Relaxed crystal structures

CaBi2ZrS6 (R-3m), relaxed in r2SCAN:
{"group": "R-3m", "cell": {"a": 3.863, "c": 59.488}, "sites": [["Ca", "3a", 0, 0, 0], ["Bi", "6c", 0, 0, 0.0632], ["Zr", "3b", 0, 0, 0.5], ["S", "6c", 0, 0, 0.1439], ["S", "6c", 0, 0, 0.2439], ["S", "6c", 0, 0, 0.3047]]}

CaBi2ZrS6 (P21/m), relaxed in r2SCAN:
{"group": "P2_1/m", "cell": {"a": 11.087, "b": 3.938, "c": 10.481, "beta": 89.6}, "sites": [["Zr", "2e", 0.5019, 0.25, 0.1861], ["Ca", "2e", 0.6709, 0.75, 0.4723], ["S", "2e", 0.5958, 0.75, 0.0482], ["S", "2e", 0.7053, 0.25, 0.2851], ["S", "2e", 0.4458, 0.75, 0.3465], ["Bi", "2e", 0.0154, 0.25, 0.3224], ["Bi", "2e", 0.1811, 0.75, 0.012], ["S", "2e", 0.1324, 0.75, 0.4538], ["S", "2e", 0.2338, 0.25, 0.1875], ["S", "2e", 0.9628, 0.75, 0.1298]]}

CaBi2ZrS6 (P-3m1), relaxed in r2SCAN:
{"group": "P-3m1", "cell": {"a": 3.917, "c": 19.384}, "sites": [["Ca", "1a", 0, 0, 0], ["S", "2d", "1/3", "2/3", 0.0856], ["Bi", "2d", "2/3", "1/3", 0.1862], ["S", "2c", 0, 0, 0.2626], ["S", "2d", "1/3", "2/3", 0.4316], ["Zr", "1b", 0, 0, 0.5]]}

CaBi2ZrS6 (C2/m), relaxed in r2SCAN:
{"group": "C2/m", "cell": {"a": 6.738, "b": 12.08, "c": 6.957, "beta": 108.61}, "sites": [["Zr", "2b", 0, 0.5, 0], ["Bi", "4g", 0, 0.1643, 0], ["Ca", "2c", 0, 0, 0.5], ["S", "4i", 0.2514, 0, 0.2277], ["S", "8j", 0.2284, 0.35, 0.2286]]}

CaBi2ZrS6 (Fdd2), relaxed in r2SCAN:
{"group": "Fdd2", "cell": {"a": 11.258, "b": 8.2, "c": 23.385}, "sites": [["Ca", "8a", 0, 0, 0], ["Zr", "8a", 0, 0, 0.1649], ["Bi", "8a", 0, 0, 0.3323], ["Bi", "8a", 0, 0, 0.5017], ["S", "16b", -0.0026, 0.2237, 0.0898], ["S", "16b", -0.0015, 0.2239, 0.2464], ["S", "16b", 0.0189, 0.2379, 0.4232]]}

CaBi2ZrS6 (C2), relaxed in r2SCAN:
{"group": "C2", "cell": {"a": 6.91, "b": 11.734, "c": 6.987, "beta": 109.61}, "sites": [["Zr", "2a", 0, 0.1667, 0], ["Bi", "2a", 0, 0.4991, 0], ["Bi", "2a", 0, 0.834, 0], ["Ca", "2b", 0, -0.007, 0.5], ["S", "4c", 0.2763, 0.6627, 0.2286], ["S", "4c", 0.2282, 0.0099, 0.2281], ["S", "4c", 0.2378, 0.3243, 0.2304]]}

CaBi2ZrS6 (C2/c), relaxed in r2SCAN:
{"group": "C2/c", "cell": {"a": 6.917, "b": 11.752, "c": 13.965, "beta": 109.38}, "sites": [["Zr", "4b", 0, 0.5, 0], ["Bi", "8f", -0.0044, 0.1674, -0.0009], ["Ca", "4e", 0, 0.3303, 0.25], ["S", "8f", 0.2748, 0.9986, 0.114], ["S", "8f", 0.2241, 0.3452, 0.1139], ["S", "8f", 0.2403, 0.6596, 0.1149]]}

CaBi2ZrS6 (P2/c), relaxed in r2SCAN:
{"group": "P2/c", "cell": {"a": 6.991, "b": 11.682, "c": 6.74, "beta": 88.62}, "sites": [["Zr", "2e", 0, 0.0771, 0.25], ["Bi", "2e", 0, 0.7587, 0.25], ["Bi", "2e", 0, 0.4148, 0.25], ["Ca", "2f", 0.5, 0.3975, 0.25], ["S", "4g", 0.2038, 0.075, -0.0788], ["S", "4g", 0.2185, 0.2365, 0.3928], ["S", "4g", 0.255, 0.422, -0.081]]}

CaBi2ZrS6 (P2/c), relaxed in r2SCAN:
{"group": "P2/c", "cell": {"a": 7.076, "b": 11.864, "c": 6.74, "beta": 109.61}, "sites": [["Zr", "2e", 0, 0.0801, 0.25], ["Bi", "2e", 0, 0.769, 0.25], ["Bi", "2e", 0, 0.4127, 0.25], ["Ca", "2f", 0.5, 0.6019, 0.25], ["S", "4g", 0.2153, 0.0715, 0.0025], ["S", "4g", 0.2306, 0.2334, 0.4839], ["S", "4g", 0.2531, 0.4255, 0.0026]]}

CaBi2ZrS6 (P21/c), relaxed in r2SCAN:
{"group": "P2_1/c", "cell": {"a": 7.961, "b": 13.198, "c": 9.682, "beta": 90.54}, "sites": [["Zr", "4e", 0.1265, 0.0382, 0.1549], ["Ca", "4e", 0.6205, 0.031, 0.1687], ["Bi", "4e", 0.3645, 0.1643, 0.4666], ["Bi", "4e", 0.87, 0.1466, 0.4778], ["S", "4e", 0.3553, 0.1214, 0.0254], ["S", "4e", 0.8859, 0.1103, 0.0073], ["S", "4e", 0.3483, 0.9737, 0.3399], ["S", "4e", 0.8924, 0.9765, 0.3373], ["S", "4e", 0.1156, 0.209, 0.2989], ["S", "4e", 0.6198, 0.2115, 0.3168]]}

CaBi2ZrS6 (C2), relaxed in r2SCAN:
{"group": "C2", "cell": {"a": 6.723, "b": 12.223, "c": 6.837, "beta": 108.78}, "sites": [["Ca", "2a", 0, 0, 0], ["Bi", "2a", 0, 0.3283, 0], ["Bi", "2b", 0, 0.1676, 0.5], ["Zr", "2a", 0, 0.6685, 0], ["S", "4c", 0.2275, 0.8194, 0.2309], ["S", "4c", 0.2303, 0.5233, 0.2339], ["S", "4c", 0.2493, 0.1743, 0.2301]]}

YBiS3 (C2/m), relaxed in r2SCAN:
{"group": "C2/m", "cell": {"a": 6.95, "b": 12.135, "c": 6.857, "beta": 109.8}, "sites": [["Y", "2b", 0, 0.5, 0], ["Bi", "4g", 0, 0.1647, 0], ["Y", "2c", 0, 0, 0.5], ["S", "4i", 0.2365, 0, 0.2409], ["S", "8j", 0.251, 0.3458, 0.2446]]}

YBiS3 (Pnma), relaxed in r2SCAN:
{"group": "Pnma", "cell": {"a": 10.123, "b": 3.994, "c": 12.911}, "sites": [["Y", "4c", 0.167, 0.25, 0.029], ["Bi", "4c", 0.0318, 0.25, 0.6571], ["S", "4c", 0.1557, 0.25, 0.4691], ["S", "4c", 0.3109, 0.25, 0.2109], ["S", "4c", 0.4746, 0.25, 0.617]]}

CaBi2ZrS6 (C2/c), relaxed in r2SCAN:
{"group": "C2/c", "cell": {"a": 13.666, "b": 8.179, "c": 20.587, "beta": 107.91}, "sites": [["Ca", "8f", 0.2048, 0.1323, 0.3346], ["Bi", "8f", 0.1218, 0.3654, 0.0085], ["Bi", "8f", 0.2093, 0.3654, 0.8368], ["Zr", "8f", 0.0412, 0.3799, 0.1686], ["S", "4e", 0, 0.1673, 0.25], ["S", "4e", 0, 0.598, 0.25], ["S", "8f", 0.0836, 0.148, 0.0961], ["S", "8f", 0.0848, 0.4008, 0.5914], ["S", "8f", 0.148, 0.391, 0.407], ["S", "8f", 0.176, 0.1263, 0.9186], ["S", "8f", 0.2346, 0.3827, 0.2439]]}
